Relaxed structures from a DFT study of a vacancy of Mo beside an adatom of H in free-standing monolayer 2H-MoTe2

They can include metastable forms and reference structures, such as a clean host or a free molecule. Learned potentials proposed many of the starting structures, and made any amorphous part.

A slab (HMo35Te72, charge +2, net moment 1 μB), relaxed in r2SCAN+rVV10:
108
Lattice="21.2375 0 0 -10.6187 18.3922 0 0 0 20" pbc="T T F"
Te 10.649 2.049 7.531
Te 3.659 2.112 7.462
Te 7.14 2.065 7.526
Te -1.73 4.988 7.538
Te 1.81 5.11 7.48
Te 5.358 5.149 7.527
Te 8.886 5.13 7.524
Te 12.41 5.11 7.53
Te 15.944 5.066 7.543
Te -3.544 8.133 7.526
Te -0.006 8.127 7.537
Te 3.545 8.17 7.527
Te 7.099 8.196 7.53
Te 10.631 8.191 7.53
Te 14.158 8.173 7.518
Te -1.795 11.223 7.522
Te 1.748 11.221 7.533
Te 5.287 11.225 7.545
Te -5.345 11.254 7.525
Te 12.361 11.274 7.54
Te -3.58 14.32 7.535
Te -0.025 14.292 7.533
Te -7.162 14.4 7.535
Te -5.285 17.403 7.478
Te -1.768 17.375 7.526
Te 1.748 17.356 7.544
Te 0.169 1.903 7.608
Te 14.169 2.022 7.56
Te 17.713 1.957 7.559
Te 8.836 11.259 7.558
Te 3.514 14.288 7.573
Te 7.024 14.274 7.586
Te 10.552 14.361 7.557
Te 5.257 17.337 7.588
Te -8.885 17.588 7.608
Te 8.882 17.39 7.94
Mo 7.079 0.013 9.319
Mo 10.608 0.007 9.334
Mo 3.668 0.132 9.309
Mo 19.5 2.927 9.346
Mo 1.948 3.106 9.31
Mo 5.364 3.095 9.318
Mo 8.892 3.086 9.325
Mo 12.407 3.072 9.338
Mo 0.037 6.046 9.317
Mo 3.55 6.121 9.321
Mo 10.647 6.146 9.327
Mo 14.177 6.132 9.325
Mo 17.73 6.072 9.321
Mo 7.12 6.156 9.326
Mo -1.786 9.169 9.315
Mo 1.765 9.17 9.324
Mo 5.311 9.18 9.334
Mo 8.864 9.208 9.337
Mo 12.399 9.211 9.324
Mo 15.918 9.189 9.315
Mo -0.03 12.242 9.326
Mo 3.51 12.229 9.348
Mo -7.113 12.318 9.318
Mo -3.569 12.26 9.314
Mo -1.793 15.333 9.322
Mo 1.728 15.315 9.348
Mo -5.361 15.4 9.315
Mo 12.287 15.423 9.343
Mo 15.961 3.025 9.355
Mo 7.041 12.23 9.365
Mo 10.601 12.309 9.353
Mo 8.766 15.212 9.447
Mo 5.274 15.304 9.398
Mo 3.494 18.373 9.366
Mo 6.939 18.377 9.448
Te 0.152 1.869 10.999
Te -8.919 17.587 10.998
Te 14.152 2.044 11.147
Te 7.131 2.062 11.116
Te 10.636 2.052 11.134
Te -1.725 5.019 11.111
Te 5.353 5.142 11.116
Te 8.884 5.128 11.127
Te 12.41 5.122 11.129
Te 15.944 5.1 11.123
Te -3.543 8.141 11.107
Te -0.012 8.126 11.099
Te 3.535 8.158 11.124
Te 7.097 8.183 11.134
Te 10.641 8.186 11.128
Te 14.166 8.179 11.123
Te -1.805 11.218 11.113
Te 1.727 11.205 11.131
Te 8.848 11.233 11.146
Te -5.34 11.253 11.105
Te 12.39 11.259 11.12
Te -3.586 14.317 11.098
Te -0.049 14.283 11.13
Te -7.132 14.388 11.108
Te -5.296 17.403 11.149
Te -1.785 17.372 11.123
Te 17.707 2.037 11.202
Te 3.65 2.105 11.162
Te 1.805 5.1 11.151
Te 5.268 11.195 11.152
Te 6.982 14.206 11.218
Te 3.472 14.264 11.156
Te 10.619 14.316 11.199
Te 5.176 17.333 11.218
Te 1.711 17.354 11.153
Te 8.709 17.288 11.274
H 7.737 16.729 12.538

A slab (HMo35Te72, net moment 1 μB), relaxed in r2SCAN+rVV10:
108
Lattice="21.2375 0 0 -10.6187 18.3922 0 0 0 20" pbc="T T F"
Te 3.591 2.073 7.533
Te 1.782 5.148 7.499
Te -7.083 14.337 7.54
Te -5.254 17.355 7.499
Te 7.109 2.042 7.555
Te 10.637 2.045 7.561
Te 14.168 2.031 7.595
Te 17.699 1.996 7.592
Te -1.755 5.066 7.559
Te 5.323 5.133 7.557
Te 8.863 5.119 7.561
Te 12.398 5.111 7.567
Te 15.938 5.093 7.585
Te -3.544 8.157 7.567
Te -0.008 8.16 7.574
Te 3.54 8.183 7.556
Te 7.088 8.19 7.558
Te 10.622 8.191 7.572
Te 14.155 8.176 7.566
Te -5.324 11.242 7.572
Te -1.778 11.231 7.559
Te 1.757 11.233 7.56
Te 5.292 11.231 7.573
Te 8.839 11.263 7.591
Te 12.375 11.269 7.582
Te -3.545 14.302 7.572
Te -0.007 14.292 7.562
Te 3.523 14.296 7.598
Te 7.021 14.276 7.57
Te 10.582 14.358 7.624
Te 5.271 17.344 7.593
Te -1.755 17.366 7.557
Te 1.756 17.359 7.566
Te 0.084 1.941 7.702
Te -8.876 17.496 7.713
Te 8.834 17.363 7.836
Mo 3.711 0.026 9.334
Mo 5.347 3.083 9.339
Mo 1.872 3.185 9.338
Mo 3.524 6.142 9.346
Mo -3.529 18.374 9.348
Mo 10.619 0.002 9.36
Mo 17.546 0.007 9.448
Mo 19.452 3.047 9.373
Mo 8.87 3.068 9.351
Mo 12.392 3.07 9.367
Mo 15.948 3.054 9.387
Mo -3.517 6.114 9.366
Mo 0.018 6.09 9.353
Mo 10.63 6.139 9.359
Mo 14.162 6.134 9.365
Mo 7.092 6.151 9.351
Mo -1.783 9.191 9.357
Mo 1.77 9.195 9.355
Mo 5.309 9.186 9.36
Mo 8.844 9.206 9.367
Mo 12.396 9.211 9.365
Mo 15.924 9.189 9.361
Mo -0.012 12.249 9.359
Mo 3.515 12.236 9.372
Mo -7.082 12.302 9.364
Mo -3.543 12.252 9.357
Mo 7.038 12.252 9.386
Mo 10.611 12.281 9.386
Mo 8.71 15.213 9.438
Mo -8.799 15.325 9.378
Mo -1.765 15.325 9.355
Mo 1.738 15.323 9.371
Mo 5.293 15.31 9.406
Mo -5.323 15.352 9.354
Mo 3.501 18.364 9.383
Te 0.107 1.912 10.983
Te -8.892 17.508 10.978
Te 7.098 2.044 11.136
Te 3.591 2.071 11.137
Te 5.319 5.122 11.133
Te 8.855 5.114 11.145
Te -0.005 8.156 11.135
Te -5.317 11.243 11.149
Te -3.546 14.306 11.138
Te 10.621 2.047 11.156
Te 14.149 2.041 11.164
Te 17.703 2.053 11.213
Te -1.739 5.082 11.168
Te 1.786 5.135 11.191
Te 12.391 5.116 11.159
Te 15.935 5.115 11.16
Te -3.54 8.165 11.156
Te 3.535 8.169 11.151
Te 7.082 8.175 11.159
Te 10.623 8.183 11.154
Te 14.158 8.179 11.16
Te -1.781 11.23 11.156
Te 1.745 11.221 11.164
Te 5.277 11.206 11.171
Te 8.84 11.24 11.169
Te 12.393 11.257 11.16
Te 6.988 14.225 11.246
Te -7.059 14.333 11.188
Te -0.023 14.288 11.161
Te 3.493 14.279 11.168
Te 10.625 14.335 11.178
Te 5.201 17.341 11.226
Te 8.751 17.323 11.207
Te -5.268 17.366 11.192
Te -1.768 17.368 11.15
Te 1.728 17.359 11.176
H 7.796 16.785 12.501

A slab (HMo35Te72, net moment 3 μB), relaxed in r2SCAN+rVV10:
108
Lattice="21.2375 0 0 -10.6187 18.3922 0 0 0 20" pbc="T T F"
Te 1.776 5.175 7.493
Te -5.249 17.344 7.493
Te 7.1 2.039 7.571
Te 10.631 2.044 7.573
Te 14.165 2.028 7.605
Te 17.705 1.99 7.612
Te 3.568 2.061 7.583
Te -1.751 5.086 7.56
Te 5.315 5.13 7.57
Te 8.856 5.114 7.581
Te 12.397 5.107 7.582
Te 15.941 5.09 7.595
Te -3.548 8.162 7.58
Te -0.011 8.169 7.587
Te 3.539 8.185 7.576
Te 7.084 8.185 7.573
Te 10.62 8.183 7.582
Te 14.154 8.173 7.579
Te -5.325 11.24 7.579
Te -1.78 11.234 7.573
Te 1.754 11.237 7.574
Te 5.289 11.231 7.581
Te 8.837 11.254 7.604
Te 12.377 11.261 7.594
Te -7.091 14.334 7.56
Te -3.55 14.299 7.587
Te -0.011 14.294 7.574
Te 3.522 14.296 7.611
Te 7.03 14.281 7.592
Te 10.575 14.339 7.61
Te 5.263 17.341 7.592
Te -1.76 17.366 7.576
Te 1.752 17.359 7.581
Te 0.091 1.966 7.723
Te -8.871 17.49 7.724
Te 8.84 17.365 7.85
Mo 10.616 0.005 9.374
Mo 5.347 3.088 9.357
Mo 8.864 3.059 9.367
Mo 12.386 3.064 9.38
Mo 15.941 3.051 9.395
Mo 19.448 3.092 9.383
Mo 1.842 3.251 9.351
Mo -3.515 6.118 9.377
Mo 0.021 6.1 9.366
Mo 3.518 6.137 9.364
Mo 7.079 6.148 9.367
Mo 10.628 6.137 9.373
Mo 14.165 6.13 9.377
Mo -1.787 9.196 9.371
Mo 1.765 9.2 9.37
Mo 5.311 9.193 9.374
Mo 8.846 9.195 9.38
Mo 12.39 9.203 9.377
Mo 15.92 9.193 9.373
Mo -3.549 12.247 9.37
Mo 3.517 12.235 9.385
Mo 7.033 12.245 9.395
Mo -7.079 12.29 9.376
Mo -0.014 12.254 9.374
Mo 10.612 12.282 9.395
Mo 8.747 15.201 9.449
Mo -1.768 15.322 9.37
Mo 1.735 15.321 9.385
Mo 5.291 15.317 9.414
Mo 12.4 15.297 9.382
Mo -5.326 15.362 9.366
Mo -6.882 18.363 9.351
Mo -3.545 18.372 9.363
Mo 3.503 18.362 9.395
Mo 6.919 18.367 9.45
Te 0.095 1.928 10.967
Te -8.902 17.51 10.965
Te 3.562 2.057 11.121
Te -0.009 8.166 11.15
Te -3.552 14.302 11.149
Te 7.09 2.04 11.155
Te 10.618 2.045 11.174
Te 14.149 2.039 11.176
Te 17.709 2.043 11.205
Te -1.741 5.101 11.189
Te 5.311 5.121 11.155
Te 8.851 5.111 11.157
Te 12.392 5.112 11.17
Te 15.938 5.11 11.171
Te 1.776 5.159 11.228
Te -3.545 8.167 11.168
Te 3.535 8.174 11.162
Te 7.08 8.174 11.174
Te 10.622 8.177 11.17
Te 14.157 8.175 11.172
Te -5.319 11.241 11.167
Te -1.783 11.233 11.17
Te 1.744 11.226 11.177
Te 5.276 11.21 11.188
Te 8.839 11.235 11.175
Te 12.393 11.25 11.17
Te 6.995 14.227 11.242
Te -7.072 14.335 11.188
Te -0.025 14.29 11.177
Te 3.495 14.28 11.178
Te 10.623 14.316 11.205
Te 5.2 17.338 11.243
Te 8.754 17.315 11.209
Te -5.263 17.352 11.227
Te -1.772 17.368 11.162
Te 1.727 17.358 11.187
H 7.805 16.769 12.507

A slab (HMo35Te72, net moment 1 μB), relaxed in r2SCAN+rVV10:
108
Lattice="21.2375 0 0 -10.6187 18.3922 0 0 0 20" pbc="T T F"
Te 3.591 2.072 7.524
Te -1.748 5.089 7.53
Te 1.783 5.158 7.492
Te -7.088 14.333 7.534
Te -5.262 17.357 7.494
Te 7.11 2.044 7.552
Te 10.636 2.045 7.556
Te 14.169 2.023 7.584
Te 17.715 1.984 7.612
Te 5.326 5.134 7.551
Te 8.867 5.118 7.556
Te 12.405 5.107 7.568
Te 15.946 5.084 7.581
Te -3.547 8.159 7.564
Te -0.009 8.165 7.569
Te 3.54 8.182 7.552
Te 7.089 8.188 7.556
Te 10.626 8.188 7.567
Te 14.158 8.173 7.559
Te -5.325 11.24 7.565
Te -1.784 11.232 7.553
Te 1.75 11.233 7.557
Te 5.287 11.227 7.566
Te 8.837 11.257 7.585
Te 12.378 11.266 7.583
Te -3.554 14.302 7.572
Te -0.016 14.292 7.557
Te 3.515 14.291 7.591
Te 7.019 14.276 7.571
Te 10.576 14.345 7.611
Te 5.254 17.332 7.571
Te -1.764 17.366 7.554
Te 1.749 17.357 7.568
Te 0.086 1.97 7.695
Te -8.878 17.484 7.703
Te 8.851 17.369 7.855
Mo 3.706 0.032 9.328
Mo 5.343 3.085 9.334
Mo 8.87 3.069 9.348
Mo 1.881 3.195 9.326
Mo 0.019 6.093 9.346
Mo 3.528 6.138 9.342
Mo 7.093 6.147 9.347
Mo -5.335 15.363 9.349
Mo -3.54 18.378 9.344
Mo 10.607 0.004 9.357
Mo 15.936 3.044 9.38
Mo -1.767 3.11 9.365
Mo 12.394 3.06 9.363
Mo -3.504 6.112 9.359
Mo 10.631 6.137 9.355
Mo 14.172 6.135 9.36
Mo -1.785 9.195 9.352
Mo 1.768 9.195 9.35
Mo 5.307 9.184 9.355
Mo 8.848 9.202 9.363
Mo 12.4 9.203 9.361
Mo 15.92 9.191 9.357
Mo -3.549 12.247 9.354
Mo 3.511 12.233 9.367
Mo 7.032 12.243 9.378
Mo -7.075 12.3 9.361
Mo -0.02 12.25 9.356
Mo 10.605 12.276 9.381
Mo 8.719 15.204 9.437
Mo -8.814 15.302 9.368
Mo -1.772 15.326 9.352
Mo 1.731 15.315 9.367
Mo 5.278 15.309 9.4
Mo 6.91 18.336 9.436
Mo 3.503 18.361 9.379
Te 0.097 1.923 10.954
Te -8.91 17.517 10.954
Te 7.097 2.047 11.132
Te 3.585 2.071 11.132
Te 5.321 5.123 11.131
Te 8.859 5.115 11.143
Te -3.542 8.164 11.148
Te -0.006 8.16 11.129
Te 3.534 8.169 11.146
Te -3.556 14.306 11.13
Te -1.777 17.368 11.148
Te 10.621 2.046 11.155
Te 14.152 2.034 11.165
Te 17.721 2.037 11.176
Te -1.736 5.105 11.181
Te 1.784 5.138 11.185
Te 12.399 5.111 11.15
Te 15.945 5.104 11.152
Te 7.083 8.174 11.153
Te 10.626 8.181 11.151
Te 14.161 8.175 11.159
Te -5.318 11.241 11.15
Te -1.785 11.23 11.154
Te 1.74 11.221 11.158
Te 5.273 11.204 11.166
Te 8.837 11.237 11.164
Te 12.394 11.254 11.152
Te 6.983 14.22 11.234
Te -7.067 14.335 11.183
Te -0.03 14.288 11.159
Te 3.486 14.273 11.165
Te 10.623 14.322 11.179
Te 5.19 17.329 11.235
Te 8.749 17.31 11.207
Te -5.279 17.368 11.188
Te 1.722 17.356 11.166
H 7.804 16.769 12.508

A slab (HMo35Te72, net moment 5 μB), relaxed in r2SCAN+rVV10:
108
Lattice="21.2375 0 0 -10.6187 18.3922 0 0 0 20" pbc="T T F"
Te -1.781 5.165 7.54
Te 1.756 5.151 7.539
Te -7.036 14.267 7.54
Te 7.042 14.279 7.541
Te -5.279 17.338 7.538
Te 5.268 17.351 7.541
Te 3.53 2.038 7.586
Te 7.075 2.033 7.58
Te 10.615 2.043 7.567
Te 14.154 2.036 7.584
Te 17.699 2.041 7.598
Te 5.298 5.11 7.58
Te 8.844 5.106 7.572
Te 12.387 5.107 7.578
Te 15.929 5.113 7.592
Te -3.549 8.183 7.58
Te -0.007 8.181 7.594
Te 3.536 8.184 7.566
Te 7.077 8.171 7.567
Te 10.616 8.174 7.578
Te 14.153 8.171 7.575
Te -5.306 11.227 7.58
Te -1.771 11.239 7.571
Te 1.761 11.241 7.567
Te 5.297 11.229 7.568
Te 8.84 11.24 7.584
Te 12.392 11.239 7.592
Te -3.537 14.296 7.594
Te -0.004 14.297 7.567
Te 3.532 14.301 7.587
Te 10.617 14.307 7.597
Te -1.763 17.362 7.566
Te 1.754 17.365 7.569
Te -0.023 2.064 7.764
Te -8.841 17.339 7.761
Te 8.881 17.389 7.764
Mo 10.612 0.001 9.365
Mo 5.304 3.062 9.37
Mo 8.85 3.059 9.365
Mo 12.378 3.058 9.369
Mo 15.918 3.065 9.38
Mo -1.84 3.22 9.389
Mo 1.839 3.199 9.387
Mo -0.009 6.119 9.379
Mo 7.075 6.134 9.364
Mo 10.612 6.127 9.368
Mo 14.153 6.136 9.375
Mo -3.528 6.152 9.382
Mo 3.518 6.153 9.367
Mo -1.785 9.21 9.375
Mo 1.777 9.209 9.369
Mo 5.307 9.19 9.365
Mo 8.838 9.19 9.369
Mo 12.39 9.188 9.375
Mo 15.918 9.19 9.378
Mo -3.535 12.242 9.375
Mo 3.529 12.245 9.367
Mo -7.055 12.26 9.382
Mo -0.004 12.259 9.369
Mo 7.048 12.257 9.371
Mo 10.613 12.252 9.38
Mo -8.751 15.189 9.388
Mo 8.758 15.198 9.387
Mo -5.325 15.325 9.379
Mo -1.755 15.327 9.369
Mo 1.75 15.326 9.367
Mo 5.315 15.33 9.373
Mo -6.928 18.385 9.386
Mo -3.532 18.362 9.367
Mo 3.521 18.367 9.372
Mo 6.921 18.377 9.387
Te 0.006 2.102 11.048
Te -8.796 17.347 11.046
Te 8.856 17.375 11.033
Te 3.544 2.046 11.177
Te 7.08 2.033 11.153
Te 10.611 2.041 11.165
Te 14.143 2.035 11.163
Te 17.689 2.051 11.172
Te 5.301 5.115 11.153
Te 8.841 5.104 11.159
Te 12.38 5.105 11.163
Te 15.923 5.115 11.166
Te -1.776 5.172 11.23
Te 1.772 5.169 11.213
Te -3.547 8.188 11.177
Te -0.001 8.188 11.155
Te 3.54 8.185 11.167
Te 7.074 8.169 11.164
Te 10.611 8.169 11.163
Te 14.15 8.17 11.176
Te -5.301 11.226 11.177
Te -1.766 11.242 11.176
Te 1.763 11.241 11.17
Te 5.292 11.223 11.166
Te 8.834 11.231 11.163
Te 12.391 11.232 11.166
Te -7.028 14.269 11.229
Te -3.529 14.297 11.155
Te -0.002 14.298 11.17
Te 3.526 14.297 11.151
Te 7.025 14.258 11.209
Te 10.621 14.293 11.172
Te -5.256 17.342 11.213
Te 5.242 17.346 11.209
Te -1.76 17.365 11.167
Te 1.746 17.364 11.166
H 8.057 16.914 12.462

A slab (HMo35Te72, charge +1), relaxed in r2SCAN+rVV10:
108
Lattice="21.2375 0 0 -10.6187 18.3922 0 0 0 20" pbc="T T F"
Te 10.65 2.047 7.543
Te 3.678 2.125 7.461
Te 7.145 2.063 7.539
Te 1.815 5.094 7.502
Te 8.887 5.133 7.532
Te 12.412 5.111 7.544
Te 5.358 5.158 7.539
Te -3.542 8.129 7.545
Te -0.006 8.123 7.55
Te 3.54 8.175 7.531
Te 7.097 8.203 7.544
Te 10.631 8.196 7.544
Te 14.16 8.177 7.534
Te -1.801 11.224 7.536
Te 1.742 11.222 7.546
Te -5.352 11.263 7.546
Te -0.031 14.292 7.546
Te -5.304 17.42 7.504
Te -1.771 17.372 7.531
Te 0.191 1.858 7.612
Te 14.171 2.019 7.567
Te 17.716 1.954 7.572
Te -1.719 4.967 7.553
Te 15.949 5.064 7.555
Te 5.281 11.229 7.555
Te 8.834 11.265 7.569
Te 12.359 11.282 7.557
Te -3.589 14.328 7.551
Te 3.508 14.289 7.581
Te 7.02 14.277 7.596
Te -7.179 14.421 7.555
Te 10.55 14.366 7.574
Te 5.255 17.334 7.595
Te 1.744 17.353 7.554
Te -8.914 17.625 7.609
Te 8.881 17.389 7.947
Mo 7.091 0.006 9.328
Mo 10.604 0 9.342
Mo 3.64 0.173 9.317
Mo 1.97 3.071 9.314
Mo 5.375 3.105 9.324
Mo 8.898 3.093 9.333
Mo 12.413 3.07 9.347
Mo 0.035 6.042 9.325
Mo -3.5 6.061 9.332
Mo 3.55 6.141 9.328
Mo 10.646 6.148 9.337
Mo 14.18 6.132 9.337
Mo 7.127 6.162 9.333
Mo -1.784 9.17 9.327
Mo 1.766 9.172 9.333
Mo 5.301 9.186 9.343
Mo 8.863 9.217 9.348
Mo 12.399 9.215 9.338
Mo 15.918 9.191 9.33
Mo -0.036 12.243 9.337
Mo -7.121 12.332 9.334
Mo -3.571 12.265 9.328
Mo -1.795 15.338 9.334
Mo -5.371 15.404 9.328
Mo 19.513 2.9 9.355
Mo 15.959 3.021 9.364
Mo 3.505 12.233 9.357
Mo 7.034 12.232 9.374
Mo 10.595 12.312 9.366
Mo 1.726 15.314 9.357
Mo 5.264 15.302 9.406
Mo 12.266 15.451 9.357
Mo 3.491 18.37 9.373
Mo 8.758 15.217 9.455
Mo 6.938 18.37 9.454
Te 0.175 1.834 11.02
Te -8.945 17.627 11.024
Te 7.135 2.064 11.118
Te 10.636 2.051 11.137
Te -1.712 4.995 11.116
Te 1.812 5.079 11.143
Te 5.354 5.149 11.118
Te 8.883 5.13 11.136
Te 12.411 5.121 11.135
Te 15.949 5.094 11.131
Te -3.54 8.134 11.114
Te -0.01 8.119 11.106
Te 3.531 8.161 11.137
Te 7.093 8.188 11.138
Te 10.639 8.189 11.136
Te 14.167 8.18 11.134
Te -1.809 11.219 11.125
Te 1.723 11.206 11.138
Te -5.345 11.261 11.115
Te 12.385 11.266 11.133
Te -3.593 14.327 11.108
Te -0.054 14.284 11.138
Te -7.15 14.413 11.119
Te -5.316 17.425 11.144
Te -1.787 17.372 11.137
Te 14.154 2.04 11.155
Te 17.713 2.033 11.202
Te 3.67 2.121 11.172
Te 5.262 11.198 11.159
Te 8.842 11.239 11.157
Te 6.976 14.209 11.224
Te 3.467 14.265 11.165
Te 10.616 14.324 11.205
Te 5.174 17.331 11.223
Te 1.709 17.353 11.159
Te 8.705 17.288 11.278
H 7.728 16.725 12.539

A slab (HMo35Te72, charge +1, net moment 2 μB), relaxed in r2SCAN+rVV10:
108
Lattice="21.2375 0 0 -10.6187 18.3922 0 0 0 20" pbc="T T F"
Te 3.632 2.1 7.504
Te 1.796 5.119 7.522
Te -5.298 17.392 7.521
Te 10.644 2.049 7.561
Te 14.175 2.028 7.595
Te 17.715 1.976 7.595
Te 7.125 2.059 7.56
Te -1.737 5.034 7.568
Te 5.345 5.143 7.561
Te 8.88 5.127 7.563
Te 12.411 5.112 7.569
Te 15.949 5.085 7.578
Te -3.543 8.148 7.571
Te -0.008 8.144 7.575
Te 3.54 8.174 7.563
Te 7.096 8.193 7.562
Te 10.632 8.191 7.568
Te 14.162 8.176 7.568
Te -1.793 11.229 7.566
Te 1.746 11.226 7.565
Te 5.286 11.225 7.569
Te -5.336 11.252 7.57
Te 8.844 11.259 7.597
Te 12.378 11.267 7.579
Te -3.576 14.317 7.575
Te -0.026 14.294 7.564
Te 3.511 14.289 7.599
Te 7.023 14.273 7.584
Te 10.566 14.344 7.592
Te -7.139 14.374 7.571
Te 5.253 17.335 7.581
Te -1.774 17.373 7.562
Te 1.745 17.358 7.569
Te 0.131 1.905 7.682
Te -8.933 17.562 7.687
Te 8.797 17.333 7.804
Mo 3.657 0.119 9.348
Mo 1.934 3.121 9.349
Mo 7.073 0.009 9.353
Mo 10.609 0.008 9.362
Mo -1.732 2.996 9.376
Mo 15.963 3.049 9.384
Mo 5.352 3.091 9.35
Mo 8.883 3.079 9.357
Mo 12.4 3.07 9.368
Mo -3.51 6.093 9.366
Mo 0.029 6.072 9.358
Mo 3.545 6.126 9.355
Mo 10.645 6.145 9.362
Mo 14.178 6.129 9.366
Mo 7.108 6.154 9.358
Mo -1.783 9.179 9.36
Mo 1.763 9.183 9.36
Mo 5.311 9.186 9.364
Mo 8.859 9.201 9.37
Mo 12.397 9.211 9.367
Mo 15.925 9.195 9.363
Mo 3.511 12.227 9.373
Mo 7.03 12.242 9.384
Mo -7.099 12.305 9.367
Mo -3.564 12.261 9.359
Mo -0.023 12.25 9.362
Mo 10.623 12.297 9.386
Mo 8.759 15.191 9.441
Mo -1.788 15.33 9.358
Mo 1.725 15.32 9.372
Mo 5.284 15.313 9.403
Mo -5.353 15.385 9.357
Mo 12.329 15.391 9.378
Mo 3.501 18.36 9.384
Mo 6.925 18.367 9.435
Te 0.133 1.886 11.02
Te -8.93 17.57 11.022
Te 7.119 2.058 11.146
Te 5.343 5.137 11.147
Te -0.007 8.143 11.142
Te -3.576 14.319 11.14
Te 10.632 2.05 11.163
Te 14.16 2.039 11.163
Te 17.716 2.025 11.2
Te 3.632 2.099 11.193
Te -1.729 5.05 11.164
Te 1.799 5.111 11.186
Te 8.875 5.124 11.154
Te 12.406 5.116 11.162
Te 15.947 5.103 11.165
Te -3.54 8.153 11.155
Te 3.536 8.165 11.154
Te 7.091 8.182 11.164
Te 10.634 8.184 11.163
Te 14.165 8.177 11.161
Te -1.795 11.228 11.154
Te 1.735 11.217 11.164
Te 5.272 11.204 11.178
Te 8.844 11.24 11.163
Te -5.329 11.252 11.155
Te 12.394 11.254 11.166
Te 6.988 14.222 11.229
Te -0.04 14.29 11.164
Te 3.484 14.274 11.167
Te 10.613 14.319 11.211
Te -7.117 14.373 11.162
Te 5.195 17.333 11.228
Te 8.741 17.302 11.209
Te -5.302 17.398 11.183
Te -1.784 17.374 11.152
Te 1.72 17.358 11.175
H 7.786 16.755 12.496

A slab (HMo35Te72, charge +1, net moment 4 μB), relaxed in r2SCAN+rVV10:
108
Lattice="21.2375 0 0 -10.6187 18.3922 0 0 0 20" pbc="T T F"
Te -1.78 5.152 7.541
Te 1.768 5.177 7.517
Te -7.041 14.273 7.515
Te -5.255 17.331 7.495
Te 7.091 2.029 7.585
Te 10.624 2.043 7.568
Te 14.152 2.033 7.594
Te 17.686 2.023 7.599
Te 3.56 2.073 7.564
Te 5.312 5.126 7.58
Te 8.853 5.108 7.576
Te 12.39 5.105 7.582
Te 15.929 5.105 7.6
Te -3.552 8.176 7.585
Te -0.01 8.177 7.6
Te 3.539 8.188 7.57
Te 7.082 8.175 7.569
Te 10.619 8.173 7.585
Te 14.152 8.167 7.577
Te -5.313 11.222 7.586
Te -1.776 11.236 7.573
Te 1.756 11.239 7.576
Te 5.292 11.224 7.579
Te 8.836 11.233 7.598
Te 12.393 11.241 7.607
Te -3.551 14.3 7.617
Te -0.007 14.293 7.572
Te 3.527 14.298 7.603
Te 7.025 14.263 7.563
Te 10.585 14.292 7.613
Te 5.262 17.348 7.571
Te -1.757 17.363 7.57
Te 1.752 17.361 7.578
Te 0.01 2.089 7.783
Te 8.841 17.354 7.819
Te -8.944 17.431 8.029
Mo 3.824 0.036 9.374
Mo 10.612 0.006 9.373
Mo 5.32 3.075 9.367
Mo 8.861 3.058 9.369
Mo 12.379 3.059 9.378
Mo 15.921 3.057 9.391
Mo 1.877 3.243 9.375
Mo 19.374 3.2 9.388
Mo -3.523 6.14 9.387
Mo 0 6.099 9.378
Mo 7.083 6.141 9.369
Mo 10.619 6.126 9.375
Mo 14.154 6.135 9.382
Mo 3.516 6.151 9.369
Mo -1.791 9.207 9.38
Mo 1.777 9.204 9.375
Mo 5.311 9.184 9.374
Mo 8.838 9.184 9.38
Mo 12.397 9.185 9.383
Mo 15.913 9.183 9.383
Mo -3.543 12.229 9.381
Mo 3.523 12.239 9.381
Mo 7.041 12.245 9.39
Mo 10.606 12.247 9.397
Mo -7.051 12.286 9.39
Mo -0.014 12.256 9.377
Mo 12.5 15.084 9.407
Mo 8.731 15.176 9.421
Mo -1.752 15.334 9.375
Mo 1.741 15.322 9.38
Mo 5.309 15.322 9.399
Mo -5.371 15.357 9.383
Mo -3.545 18.344 9.37
Mo 3.51 18.368 9.387
Mo 6.909 18.387 9.425
Te -8.892 17.435 10.792
Te 0.035 2.074 10.977
Te -3.545 14.303 11.143
Te 8.775 17.328 11.124
Te 7.09 2.031 11.15
Te 10.615 2.043 11.177
Te 14.138 2.038 11.177
Te 3.569 2.08 11.179
Te 17.681 2.057 11.202
Te 5.312 5.124 11.155
Te 8.848 5.104 11.165
Te 12.383 5.105 11.173
Te 15.923 5.114 11.173
Te -1.768 5.155 11.229
Te 1.778 5.178 11.227
Te -3.548 8.18 11.182
Te -0.005 8.178 11.155
Te 3.54 8.182 11.173
Te 7.077 8.166 11.178
Te 10.616 8.166 11.173
Te 14.152 8.165 11.188
Te -5.305 11.219 11.184
Te -1.773 11.237 11.186
Te 1.753 11.235 11.179
Te 5.282 11.209 11.182
Te 8.831 11.215 11.18
Te 12.399 11.23 11.172
Te 6.999 14.228 11.239
Te -0.012 14.293 11.183
Te 3.51 14.289 11.17
Te 10.599 14.271 11.205
Te 5.214 17.344 11.231
Te -1.76 17.368 11.174
Te 1.736 17.361 11.181
Te -7.02 14.267 11.274
Te -5.246 17.342 11.255
H 7.925 16.831 12.505
